Relaxed surfaces of PtHg2 (P4/mmm)

Miller indices refer to the conventional cell with roughly a = 4.8 Å, c = 2.9 Å. A slab's termination, or an adsorbate's site, needn't be the most stable one. Unless it was free, the lattice is the bulk crystal's, which may come from another functional.

A (100) slab (8 Hg and 4 Pt atoms), relaxed in RPBE:
12
Lattice="2.9944 0 0 0 9.8017 0 0 0 24.0217" pbc="T T F"
Hg 1.497 0 6.785
Pt 0 0 9.363
Hg 1.497 2.537 9.395
Hg 1.497 7.265 9.395
Pt 0 4.901 9.884
Hg 1.497 0 11.776
Hg 1.497 4.901 12.246
Pt 0 0 14.137
Hg 1.497 2.364 14.627
Hg 1.497 7.437 14.627
Pt 0 4.901 14.659
Hg 1.497 4.901 17.237

A (100) slab with OH added as an adsorbate (1 H, 16 Hg, 1 O and 8 Pt atoms), relaxed in RPBE with the first 14 atoms held:
26
Lattice="5.9887 0 0 0 9.8017 0 0 0 24.0217" pbc="T T F"
Hg 1.497 0 5.535
Hg 4.492 0 5.535
Pt 0 0 8.113
Pt 2.994 0 8.113
Hg 1.497 2.537 8.145
Hg 4.492 2.537 8.145
Hg 1.497 7.265 8.145
Hg 4.492 7.265 8.145
Pt 0 4.901 8.634
Pt 2.994 4.901 8.634
Hg 1.497 0 10.526
Hg 4.492 0 10.526
Hg 1.497 4.901 10.996
Hg 4.492 4.901 10.996
Pt 0 0.001 12.884
Pt 2.994 0.002 12.89
Hg 1.494 2.356 13.367
Hg 4.494 2.356 13.367
Pt 0 4.899 13.419
Pt 2.994 4.904 13.428
Hg 1.494 7.446 13.356
Hg 4.495 7.446 13.356
Hg 1.583 4.901 15.827
Hg 4.406 4.901 15.827
O 0 4.725 17.506
H 0 5.534 18.05

A (100) slab with OH added as an adsorbate (1 H, 16 Hg, 1 O and 8 Pt atoms), relaxed in RPBE with the first 14 atoms held:
26
Lattice="5.9887 0 0 0 9.8017 0 0 0 24.0217" pbc="T T F"
Hg 1.497 0 5.535
Hg 4.492 0 5.535
Pt 0 0 8.113
Pt 2.994 0 8.113
Hg 1.497 2.537 8.145
Hg 4.492 2.537 8.145
Hg 1.497 7.265 8.145
Hg 4.492 7.265 8.145
Pt 0 4.901 8.634
Pt 2.994 4.901 8.634
Hg 1.497 0 10.526
Hg 4.492 0 10.526
Hg 1.497 4.901 10.996
Hg 4.492 4.901 10.996
Pt 3.004 0 12.875
Pt 5.98 0 12.968
Hg 4.484 2.415 13.236
Hg 4.484 7.386 13.236
Hg 1.509 2.389 13.288
Hg 1.509 7.413 13.288
Pt 0.006 4.901 13.386
Pt 2.987 4.901 13.402
O 0.039 0 15.076
H 5.094 0 15.348
Hg 1.49 4.901 15.975
Hg 4.495 4.901 15.976

A (100) slab with O2H added as an adsorbate (1 H, 16 Hg, 2 O and 8 Pt atoms), relaxed in RPBE with the first 14 atoms held:
27
Lattice="5.9887 0 0 0 9.8017 0 0 0 24.0217" pbc="T T F"
Hg 1.497 0 5.535
Hg 4.492 0 5.535
Pt 0 0 8.113
Pt 2.994 0 8.113
Hg 1.497 2.537 8.145
Hg 4.492 2.537 8.145
Hg 1.497 7.265 8.145
Hg 4.492 7.265 8.145
Pt 0 4.901 8.634
Pt 2.994 4.901 8.634
Hg 1.497 0 10.526
Hg 4.492 0 10.526
Hg 1.497 4.901 10.996
Hg 4.492 4.901 10.996
Pt 2.993 9.796 12.869
Pt 5.982 0.006 12.999
Hg 1.505 7.397 13.246
Hg 1.506 2.405 13.269
Hg 4.481 2.407 13.261
Hg 4.48 7.398 13.269
Pt 0 4.905 13.388
Pt 2.994 4.902 13.4
O 0.149 9.703 15.117
O 5.195 0.742 15.839
H 4.399 0.171 15.872
Hg 1.492 4.932 15.985
Hg 4.497 4.911 15.975

A (100) slab with O2H added as an adsorbate (1 H, 16 Hg, 2 O and 8 Pt atoms), relaxed in RPBE with the first 14 atoms held:
27
Lattice="5.9887 0 0 0 9.8017 0 0 0 24.0217" pbc="T T F"
Hg 1.497 0 5.535
Hg 4.492 0 5.535
Pt 0 0 8.113
Pt 2.994 0 8.113
Hg 1.497 2.537 8.145
Hg 4.492 2.537 8.145
Hg 1.497 7.265 8.145
Hg 4.492 7.265 8.145
Pt 0 4.901 8.634
Pt 2.994 4.901 8.634
Hg 1.497 0 10.526
Hg 4.492 0 10.526
Hg 1.497 4.901 10.996
Hg 4.492 4.901 10.996
Pt 0 0.005 12.885
Pt 2.994 0.004 12.888
Hg 1.494 2.361 13.359
Hg 4.494 2.361 13.36
Pt 0 4.913 13.424
Pt 2.994 4.896 13.417
Hg 1.496 7.449 13.357
Hg 4.493 7.449 13.356
Hg 1.574 4.911 15.838
Hg 4.414 4.919 15.836
O 5.985 5.07 17.586
O 5.983 3.999 18.597
H 5.973 4.547 19.406
